Relaxed point defects in MnY2Si2Be2O10 (P21/c)

Each is one defect in a periodic cell, named by the atoms that it adds and removes. Nearby atoms may have rearranged, and its site needn't be the most stable one. Unless it was free, the lattice is the bulk crystal's, which may come from another functional.

One interstitial H atom (Be8HMn4O40Si8Y8, net moment 1 μB), relaxed in r2SCAN+U with the lattice free:
69
Lattice="-0.0194 -7.5217 -10.0072 4.778 15.0165 10.0698 0.0053 -30.0609 -20.0338" pbc="T T T"
Mn -0.001 -33.811 -25.047
Y 0.004 -27.103 -21.779
O 0.933 -29.377 -21.695
Si 2.431 -24.671 -20.794
O 1.115 -27.006 -19.721
O 1.536 -24.179 -19.51
O 1.51 -21.768 -18.577
Be 2.224 -23.226 -18.346
O 3.277 -19.922 -18.064
O 1.508 -23.693 -16.948
O 0.96 -19.472 -16.756
Y 0.019 -21.764 -16.721
Be 2.536 -19.459 -16.672
O 3.251 -17.998 -16.389
Si 2.476 -16.695 -15.738
O 3.217 -20.43 -15.506
O 3.644 -15.71 -15.224
Mn -0.002 -18.777 -15.043
O 1.129 -21.909 -14.707
O 1.549 -17.18 -14.477
Si 2.299 -20.91 -14.236
O 1.522 -19.602 -13.61
Be 2.224 -18.141 -13.322
O 3.807 -18.117 -13.249
Y 4.74 -15.849 -13.223
O 3.294 -13.846 -13.035
O 1.449 -17.707 -11.943
Be 2.493 -14.356 -11.69
O 0.922 -14.31 -11.744
O 3.117 -15.831 -11.504
Si 2.523 -9.69 -10.712
O 3.211 -13.449 -10.474
H 0.237 -8.834 -10.533
O 3.732 -10.678 -10.322
Mn 4.696 -14.944 -10.007
O 1.104 -11.98 -9.736
O 1.797 -9.375 -9.286
Si 2.285 -12.94 -9.213
O 1.504 -6.786 -8.616
Y -0.002 -10.493 -8.344
Y 4.756 -10.517 -8.263
Be 2.268 -8.222 -8.27
O 3.846 -8.163 -8.185
O 3.279 -4.929 -8.044
O 1.487 -8.616 -6.877
Y 0.04 -6.733 -6.719
O 0.957 -4.46 -6.734
Be 2.541 -4.438 -6.668
O 3.254 -2.973 -6.402
Si 2.476 -1.676 -5.743
O 3.212 -5.385 -5.488
O 3.648 -0.679 -5.261
O 1.134 -6.855 -4.688
O 1.554 -2.139 -4.466
Si 2.296 -5.845 -4.21
O 1.501 -4.545 -3.591
Be 2.233 -3.098 -3.298
O 3.808 -3.078 -3.259
Y 4.747 -0.806 -3.23
O 3.254 1.093 -3.023
O 1.518 -2.671 -1.878
Y 4.763 2.948 -1.669
Be 2.528 0.636 -1.619
O 3.244 -0.817 -1.337
O 3.209 1.605 -0.479
O 3.599 4.396 -0.269
Mn 4.772 0.016 0.07
Si 2.288 2.069 0.795
O 3.819 6.857 1.685
